Relaxed surfaces of Ba3Sc2LiInAs2O5 (I-4m2)

Miller indices refer to the conventional cell with roughly a = 4.2 Å, c = 28.8 Å. A slab's termination, or an adsorbate's site, needn't be the most stable one. Unless it was free, the lattice is the bulk crystal's, which may come from another functional.

A (105) slab (12 As, 18 Ba, 6 In, 6 Li, 30 O and 12 Sc atoms), relaxed in r2SCAN with the first 30 atoms held:
84
Lattice="8.447 0 0 -2.1117 17.9168 0 0 0 26.0365" pbc="T T F"
Ba 0 9.205 11.312
Ba 4.223 9.205 11.312
O 0 6.153 11.699
O 4.223 6.153 11.699
Sc 2.112 6.371 11.859
Sc 6.335 6.371 11.859
In 2.112 17.542 12.165
In 6.335 17.542 12.165
Ba 0 3.559 12.421
Ba 4.223 3.559 12.421
O 2.112 11.014 12.631
O 6.335 11.014 12.631
As 2.112 14.979 12.909
As 6.335 14.979 12.909
O 2.112 7.961 13.018
O 6.335 7.961 13.018
As 2.112 0.943 13.127
As 6.335 0.943 13.127
O 2.112 4.934 13.424
O 6.335 4.934 13.424
Ba 0 12.363 13.615
Ba 4.223 12.363 13.615
Li 0 16.297 13.871
Li 4.223 16.297 13.871
Sc 2.112 9.551 14.178
Sc 6.335 9.551 14.178
O 0 9.743 14.318
O 4.223 9.743 14.318
Ba 0 6.716 14.724
Ba 4.223 6.716 14.724
O 0 8.526 8.111
O 4.223 8.407 8.172
Ba 0 11.928 8.329
Sc 2.14 8.719 8.549
Sc 6.308 8.716 8.549
In -0.004 1.97 8.922
In 4.228 1.977 8.92
Ba 4.221 5.941 9.007
Ba 0.002 5.981 8.995
As 6.341 3.483 9.264
O 1.882 13.349 9.319
O 6.566 13.348 9.318
As 2.106 3.468 9.362
As 2.119 17.415 9.428
As 6.327 17.409 9.43
O 2.047 10.238 9.66
O 6.4 10.236 9.661
Ba 4.224 14.565 9.752
O 2.103 7.277 9.9
O 6.344 7.272 9.898
Ba 0 14.922 10.302
Li 6.334 0.614 10.428
Li 2.113 0.687 10.429
Sc 2.158 11.972 10.766
Sc 6.289 11.971 10.766
O 0 11.952 10.891
O 4.223 12.166 10.914
O 0 3.575 15.018
O 4.224 3.814 15.036
Sc 2.066 3.852 15.278
Sc 6.381 3.852 15.279
In 2.117 14.946 15.687
In 6.33 14.966 15.667
Ba 4.224 0.837 15.861
O 2.131 8.526 16.055
O 6.316 8.524 16.054
Ba -0.001 1.194 16.339
O 2.192 5.571 16.365
O 6.255 5.57 16.365
As 2.116 12.345 16.391
As 6.331 12.342 16.376
As -0.008 16.203 16.635
As 4.232 16.207 16.648
O 2.343 2.504 16.719
O 6.104 2.504 16.718
Ba -0.001 10.023 16.98
Ba 4.225 10.004 16.983
Li -0.011 13.619 17.221
Li 4.234 13.618 17.23
Sc 2.085 7.144 17.446
Sc 6.362 7.143 17.446
Ba 4.223 4.011 17.688
O 0 7.415 17.791
O 4.223 7.25 17.882

A (116) slab (10 As, 15 Ba, 5 In, 5 Li, 25 O and 10 Sc atoms), relaxed in r2SCAN:
70
Lattice="5.9729 0 0 0 17.0234 0 0 0 28.0286" pbc="T T F"
Sc 0.041 5.826 8.223
As 3.012 1.435 8.309
Ba 5.88 12.112 8.396
Li 1.48 16.37 8.729
O 0.093 7.578 8.92
O 1.515 4.95 9.011
In 4.208 16.352 8.984
O 4.54 5.025 9.081
O 4.515 10.218 9.118
As 2.897 14.068 9.063
Ba 2.986 8.041 9.2
O 1.397 10.327 9.158
Ba 0.035 2.648 9.349
Sc 0.005 9.246 10.056
Sc 3.015 4.373 10.391
As 0.012 16.721 10.919
Ba 2.973 11.052 11.005
In 1.52 14.562 11.338
Li 4.476 14.547 11.353
O 1.504 3.372 11.508
O 4.515 3.369 11.508
O 2.989 5.994 11.537
O 1.523 8.62 11.481
O 4.48 8.625 11.497
Ba 0.014 6.058 11.644
As 5.963 12.419 11.844
Ba 2.999 1.178 11.896
Sc 2.998 7.671 12.599
Sc 0.018 2.801 12.905
As 2.987 15.133 13.529
Ba 0.01 9.347 13.603
O 1.492 1.782 14.02
O 4.501 1.818 14.031
O 0.031 4.449 14.014
Ba 3.006 4.449 14.014
O 1.492 7.117 14.008
O 4.501 7.081 13.998
Li 1.488 12.961 14.014
In 4.481 12.961 14.014
Ba 0.01 16.575 14.426
As 2.987 10.789 14.499
Sc 0.018 6.097 15.124
Sc 2.998 1.227 15.43
Ba 2.999 7.721 16.133
As 5.963 13.503 16.184
Ba 0.014 2.84 16.385
O 1.523 0.278 16.548
O 4.48 0.273 16.532
O 2.989 2.905 16.491
O 1.504 5.527 16.52
O 4.515 5.529 16.521
In 1.52 11.36 16.691
Li 4.476 11.375 16.676
Ba 2.973 14.87 17.024
As 0.012 9.201 17.11
Sc 3.015 4.526 17.638
Sc 0.005 16.676 17.972
Ba 0.035 6.25 18.68
Ba 2.986 0.857 18.829
O 4.54 3.873 18.948
O 1.397 15.595 18.871
O 4.515 15.704 18.91
O 1.515 3.949 19.017
In 4.208 9.57 19.045
As 2.897 11.854 18.965
O 0.093 1.321 19.108
Li 1.48 9.552 19.3
Ba 5.88 13.81 19.633
As 3.012 7.464 19.72
Sc 0.041 3.073 19.806

A (105) slab (6 As, 9 Ba, 3 In, 3 Li, 15 O and 6 Sc atoms), relaxed in r2SCAN with the first 16 atoms held:
42
Lattice="4.2235 0 0 -2.1117 17.9168 0 0 0 25.6493" pbc="T T F"
Ba 0 4.227 10.925
O 0 1.175 11.312
Sc 2.112 1.393 11.472
In 2.112 12.564 11.778
Ba 2.112 16.498 12.034
O 2.112 6.036 12.244
As 2.112 10.001 12.522
O 2.112 2.983 12.631
As 0 13.882 12.74
O 0 17.873 13.037
Ba 0 7.385 13.228
Li 0 11.319 13.484
Sc 2.112 4.573 13.791
O 0 4.765 13.931
Ba 0 1.738 14.337
O 2.112 16.603 14.724
O 0 3.351 7.805
Sc 2.112 3.685 8.177
Ba 0 0.956 8.585
In 2.112 14.896 8.632
O 2.112 8.442 9.082
As 2.112 12.409 9.099
As 0 16.372 9.075
O 2.112 5.044 9.444
O 2.112 2.163 9.513
Ba 0 9.577 9.496
Li 0 13.536 10.001
Sc 2.112 6.917 10.262
O 0 7.067 10.626
Sc 0 16.701 14.775
In 2.112 9.957 15.232
Ba 2.112 13.663 15.492
O 2.112 3.463 15.723
O 2.112 0.46 16.029
As 2.112 7.38 16.118
As 0 11.226 16.287
O 0 15.577 16.49
Ba 0 5.083 16.57
Li 0 8.669 16.9
Sc 2.112 2.086 17.073
Ba 2.112 16.943 17.285
O 0 2.029 17.511

A (001) slab (4 As, 6 Ba, 2 In, 2 Li, 10 O and 4 Sc atoms), relaxed in r2SCAN with the first 10 atoms held:
28
Lattice="5.9729 0 0 0 5.9729 0 0 0 30.275" pbc="T T F"
As 0 0 12.861
As 2.986 2.986 12.861
Ba 2.986 0 14.559
Ba 0 2.986 14.559
O 1.493 1.493 16.229
O 4.48 4.48 16.229
O 4.48 1.493 16.261
O 1.493 4.48 16.261
Sc 0 0 16.499
Sc 2.986 2.986 16.499
Ba 0 0 8.368
As 2.986 0 9.582
As 0 2.986 9.582
In 1.536 1.535 11.223
Li 4.466 1.507 11.248
In 4.437 4.437 11.223
Li 1.507 4.466 11.248
Ba 0 2.986 18.38
O 0 0 18.472
O 2.986 2.986 18.472
Ba 2.986 0 18.651
Sc 0 0 20.416
Sc 2.986 2.986 20.416
O 1.445 1.542 20.695
O 4.527 1.541 20.699
O 1.446 4.432 20.699
O 4.528 4.431 20.695
Ba 0 2.986 22.11

A (103) slab (6 As, 9 Ba, 3 In, 3 Li, 15 O and 6 Sc atoms), relaxed in r2SCAN with the first 19 atoms held:
42
Lattice="4.2235 0 0 -2.1117 15.8006 0 0 0 27.9372" pbc="T T F"
O 2.112 11.924 11.629
Li 2.112 1.55 11.699
O 0 6.977 11.769
Sc 2.112 7.225 11.878
Ba 0 13.454 12.299
O 2.112 9.027 12.666
Ba 0 4.6 13.034
Sc 2.112 10.83 13.455
In 0 0.703 13.634
O 0 11.048 13.551
O 2.112 6.16 13.717
As 2.112 2.199 14.288
Ba 0 8.18 14.601
As 2.112 14.162 14.914
O 2.112 10.231 15.498
O 0 5.283 15.638
Li 0 15.657 15.568
Sc 2.112 5.531 15.747
Ba 0 11.761 16.168
O 0 8.501 7.887
Sc 2.112 8.881 8.201
O 2.112 10.546 9.107
Ba 0 6.259 9.16
Sc 2.112 12.424 9.719
O 0 12.616 9.747
O 2.112 7.673 9.778
In 0 2.298 9.863
As 2.112 3.842 10.084
Ba 0 9.966 10.792
As 0 0.018 11
O 2.112 7.373 16.458
Ba 0 2.918 17.153
Sc 2.112 9.188 17.316
O 0 9.274 17.393
O 2.112 4.618 17.567
In 2.112 14.674 17.646
Ba 0 6.58 18.195
As 2.112 0.317 18.306
As 2.112 12.244 18.87
O 2.112 8.497 19.268
Li 0 13.666 19.451
Ba 0 9.929 19.924
